Relaxed structures from a DFT study of Al (Fm-3m); in tension along [100]

They can include metastable forms, forms that only their symmetry keeps from distorting, and reference structures, such as a clean host or a free molecule. Many lattices were held, and may come from another functional.

The crystal (Al), relaxed in r2SCAN with its tensile strain held at 1% and its other strains free:
{"group": "I4/mmm", "cell": {"a": 2.811, "c": 4.028}, "sites": [["Al", "2a", 0, 0, 0]]}

The crystal (Al), relaxed in r2SCAN with its tensile strain held at 2.5% and its other strains free:
{"group": "I4/mmm", "cell": {"a": 2.799, "c": 4.088}, "sites": [["Al", "2a", 0, 0, 0]]}

The crystal (Al), relaxed in r2SCAN with its tensile strain held at 5% and its other strains free:
{"group": "I4/mmm", "cell": {"a": 2.782, "c": 4.188}, "sites": [["Al", "2a", 0, 0, 0]]}

The crystal (Al), relaxed in r2SCAN with its tensile strain held at 7.5% and its other strains free:
{"group": "I4/mmm", "cell": {"a": 2.767, "c": 4.287}, "sites": [["Al", "2a", 0, 0, 0]]}

The crystal (Al), relaxed in r2SCAN with its tensile strain held at 10% and its other strains free:
{"group": "I4/mmm", "cell": {"a": 2.754, "c": 4.387}, "sites": [["Al", "2a", 0, 0, 0]]}

The crystal (Al), relaxed in r2SCAN with its tensile strain held at 12.5% and its other strains free:
{"group": "I4/mmm", "cell": {"a": 2.744, "c": 4.487}, "sites": [["Al", "2a", 0, 0, 0]]}

The crystal (Al), relaxed in r2SCAN with its tensile strain held at 15% and its other strains free:
{"group": "I4/mmm", "cell": {"a": 2.735, "c": 4.586}, "sites": [["Al", "2a", 0, 0, 0]]}

The crystal (Al), relaxed in r2SCAN with its tensile strain held at 17.5% and its other strains free:
{"group": "I4/mmm", "cell": {"a": 2.726, "c": 4.686}, "sites": [["Al", "2a", 0, 0, 0]]}

The crystal (Al), relaxed in r2SCAN with its tensile strain held at 20% and its other strains free:
{"group": "I4/mmm", "cell": {"a": 2.719, "c": 4.786}, "sites": [["Al", "2a", 0, 0, 0]]}

The crystal (Al), relaxed in r2SCAN with its tensile strain held at 22.5% and its other strains free:
{"group": "I4/mmm", "cell": {"a": 2.714, "c": 4.885}, "sites": [["Al", "2a", 0, 0, 0]]}

The crystal (Al), relaxed in r2SCAN with its tensile strain held at 25% and its other strains free:
{"group": "I4/mmm", "cell": {"a": 2.711, "c": 4.985}, "sites": [["Al", "2a", 0, 0, 0]]}

The crystal (Al), relaxed in r2SCAN with its tensile strain held at 27.5% and its other strains free:
{"group": "I4/mmm", "cell": {"a": 2.707, "c": 5.085}, "sites": [["Al", "2a", 0, 0, 0]]}

The crystal (Al), relaxed in r2SCAN with its tensile strain held at 32.5% and its other strains free:
{"group": "I4/mmm", "cell": {"a": 2.699, "c": 5.284}, "sites": [["Al", "2a", 0, 0, 0]]}

The crystal (Al), relaxed in r2SCAN with its tensile strain held at 35% and its other strains free:
{"group": "I4/mmm", "cell": {"a": 2.696, "c": 5.384}, "sites": [["Al", "2a", 0, 0, 0]]}

The crystal (Al), relaxed in r2SCAN with its tensile strain held at 37.5% and its other strains free:
{"group": "I4/mmm", "cell": {"a": 2.693, "c": 5.484}, "sites": [["Al", "2a", 0, 0, 0]]}

The crystal (Al), relaxed in r2SCAN with its tensile strain held at 30% and its other strains free:
{"group": "I4/mmm", "cell": {"a": 2.703, "c": 5.185}, "sites": [["Al", "2a", 0, 0, 0]]}

The crystal (Al), relaxed in PBEsol with its tensile strain held at 1% and its other strains free:
{"group": "I4/mmm", "cell": {"a": 2.83, "c": 4.056}, "sites": [["Al", "2a", 0, 0, 0]]}

The crystal (Al), relaxed in PBEsol with its tensile strain held at 2.5% and its other strains free:
{"group": "I4/mmm", "cell": {"a": 2.817, "c": 4.116}, "sites": [["Al", "2a", 0, 0, 0]]}

The crystal (Al), relaxed in PBEsol with its tensile strain held at 5% and its other strains free:
{"group": "I4/mmm", "cell": {"a": 2.797, "c": 4.217}, "sites": [["Al", "2a", 0, 0, 0]]}

The crystal (Al), relaxed in PBEsol with its tensile strain held at 7.5% and its other strains free:
{"group": "I4/mmm", "cell": {"a": 2.781, "c": 4.317}, "sites": [["Al", "2a", 0, 0, 0]]}

The crystal (Al), relaxed in PBEsol with its tensile strain held at 10% and its other strains free:
{"group": "I4/mmm", "cell": {"a": 2.767, "c": 4.417}, "sites": [["Al", "2a", 0, 0, 0]]}

The crystal (Al), relaxed in PBEsol with its tensile strain held at 12.5% and its other strains free:
{"group": "I4/mmm", "cell": {"a": 2.755, "c": 4.518}, "sites": [["Al", "2a", 0, 0, 0]]}

The crystal (Al), relaxed in PBEsol with its tensile strain held at 15% and its other strains free:
{"group": "I4/mmm", "cell": {"a": 2.745, "c": 4.618}, "sites": [["Al", "2a", 0, 0, 0]]}

The crystal (Al), relaxed in PBEsol with its tensile strain held at 17.5% and its other strains free:
{"group": "I4/mmm", "cell": {"a": 2.736, "c": 4.719}, "sites": [["Al", "2a", 0, 0, 0]]}

The crystal (Al), relaxed in PBEsol with its tensile strain held at 20% and its other strains free:
{"group": "I4/mmm", "cell": {"a": 2.728, "c": 4.819}, "sites": [["Al", "2a", 0, 0, 0]]}

The crystal (Al), relaxed in PBEsol with its tensile strain held at 22.5% and its other strains free:
{"group": "I4/mmm", "cell": {"a": 2.723, "c": 4.919}, "sites": [["Al", "2a", 0, 0, 0]]}

The crystal (Al), relaxed in PBEsol with its tensile strain held at 25% and its other strains free:
{"group": "I4/mmm", "cell": {"a": 2.719, "c": 5.02}, "sites": [["Al", "2a", 0, 0, 0]]}

The crystal (Al), relaxed in PBEsol with its tensile strain held at 27.5% and its other strains free:
{"group": "I4/mmm", "cell": {"a": 2.714, "c": 5.12}, "sites": [["Al", "2a", 0, 0, 0]]}

The crystal (Al), relaxed in PBEsol with its tensile strain held at 30% and its other strains free:
{"group": "I4/mmm", "cell": {"a": 2.709, "c": 5.221}, "sites": [["Al", "2a", 0, 0, 0]]}

The crystal (Al), relaxed in PBEsol with its tensile strain held at 32.5% and its other strains free:
{"group": "I4/mmm", "cell": {"a": 2.705, "c": 5.321}, "sites": [["Al", "2a", 0, 0, 0]]}

The crystal (Al), relaxed in PBEsol with its tensile strain held at 35% and its other strains free:
{"group": "I4/mmm", "cell": {"a": 2.701, "c": 5.421}, "sites": [["Al", "2a", 0, 0, 0]]}

The crystal (Al), relaxed in PBEsol with its tensile strain held at 40% and its other strains free:
{"group": "I4/mmm", "cell": {"a": 2.694, "c": 5.622}, "sites": [["Al", "2a", 0, 0, 0]]}

The crystal (Al), relaxed in PBEsol with its tensile strain held at 42.5% and its other strains free:
{"group": "I4/mmm", "cell": {"a": 2.691, "c": 5.723}, "sites": [["Al", "2a", 0, 0, 0]]}

The crystal (Al), relaxed in PBEsol with its tensile strain held at 45% and its other strains free:
{"group": "I4/mmm", "cell": {"a": 2.687, "c": 5.823}, "sites": [["Al", "2a", 0, 0, 0]]}

The crystal (Al), relaxed in PBEsol with its tensile strain held at 37.5% and its other strains free:
{"group": "I4/mmm", "cell": {"a": 2.698, "c": 5.522}, "sites": [["Al", "2a", 0, 0, 0]]}

The crystal (Al), relaxed in RPBE with its tensile strain held at 1% and its other strains free:
{"group": "I4/mmm", "cell": {"a": 2.863, "c": 4.103}, "sites": [["Al", "2a", 0, 0, 0]]}

The crystal (Al), relaxed in RPBE with its tensile strain held at 2.5% and its other strains free:
{"group": "I4/mmm", "cell": {"a": 2.849, "c": 4.164}, "sites": [["Al", "2a", 0, 0, 0]]}

The crystal (Al), relaxed in RPBE with its tensile strain held at 5% and its other strains free:
{"group": "I4/mmm", "cell": {"a": 2.829, "c": 4.265}, "sites": [["Al", "2a", 0, 0, 0]]}

The crystal (Al), relaxed in RPBE with its tensile strain held at 7.5% and its other strains free:
{"group": "I4/mmm", "cell": {"a": 2.812, "c": 4.367}, "sites": [["Al", "2a", 0, 0, 0]]}

The crystal (Al), relaxed in RPBE with its tensile strain held at 10% and its other strains free:
{"group": "I4/mmm", "cell": {"a": 2.798, "c": 4.468}, "sites": [["Al", "2a", 0, 0, 0]]}

The crystal (Al), relaxed in RPBE with its tensile strain held at 12.5% and its other strains free:
{"group": "I4/mmm", "cell": {"a": 2.786, "c": 4.57}, "sites": [["Al", "2a", 0, 0, 0]]}

The crystal (Al), relaxed in RPBE with its tensile strain held at 15% and its other strains free:
{"group": "I4/mmm", "cell": {"a": 2.776, "c": 4.671}, "sites": [["Al", "2a", 0, 0, 0]]}

The crystal (Al), relaxed in RPBE with its tensile strain held at 17.5% and its other strains free:
{"group": "I4/mmm", "cell": {"a": 2.766, "c": 4.773}, "sites": [["Al", "2a", 0, 0, 0]]}

The crystal (Al), relaxed in RPBE with its tensile strain held at 20% and its other strains free:
{"group": "I4/mmm", "cell": {"a": 2.759, "c": 4.875}, "sites": [["Al", "2a", 0, 0, 0]]}

The crystal (Al), relaxed in RPBE with its tensile strain held at 22.5% and its other strains free:
{"group": "I4/mmm", "cell": {"a": 2.754, "c": 4.976}, "sites": [["Al", "2a", 0, 0, 0]]}

The crystal (Al), relaxed in RPBE with its tensile strain held at 25% and its other strains free:
{"group": "I4/mmm", "cell": {"a": 2.75, "c": 5.078}, "sites": [["Al", "2a", 0, 0, 0]]}

The crystal (Al), relaxed in RPBE with its tensile strain held at 27.5% and its other strains free:
{"group": "I4/mmm", "cell": {"a": 2.745, "c": 5.179}, "sites": [["Al", "2a", 0, 0, 0]]}

The crystal (Al), relaxed in RPBE with its tensile strain held at 30% and its other strains free:
{"group": "I4/mmm", "cell": {"a": 2.74, "c": 5.281}, "sites": [["Al", "2a", 0, 0, 0]]}

The crystal (Al), relaxed in RPBE with its tensile strain held at 32.5% and its other strains free:
{"group": "I4/mmm", "cell": {"a": 2.736, "c": 5.382}, "sites": [["Al", "2a", 0, 0, 0]]}

The crystal (Al), relaxed in RPBE with its tensile strain held at 37.5% and its other strains free:
{"group": "I4/mmm", "cell": {"a": 2.729, "c": 5.585}, "sites": [["Al", "2a", 0, 0, 0]]}

The crystal (Al), relaxed in RPBE with its tensile strain held at 40% and its other strains free:
{"group": "I4/mmm", "cell": {"a": 2.725, "c": 5.687}, "sites": [["Al", "2a", 0, 0, 0]]}

The crystal (Al), relaxed in RPBE with its tensile strain held at 42.5% and its other strains free:
{"group": "I4/mmm", "cell": {"a": 2.722, "c": 5.788}, "sites": [["Al", "2a", 0, 0, 0]]}

The crystal (Al), relaxed in RPBE with its tensile strain held at 35% and its other strains free:
{"group": "I4/mmm", "cell": {"a": 2.732, "c": 5.484}, "sites": [["Al", "2a", 0, 0, 0]]}
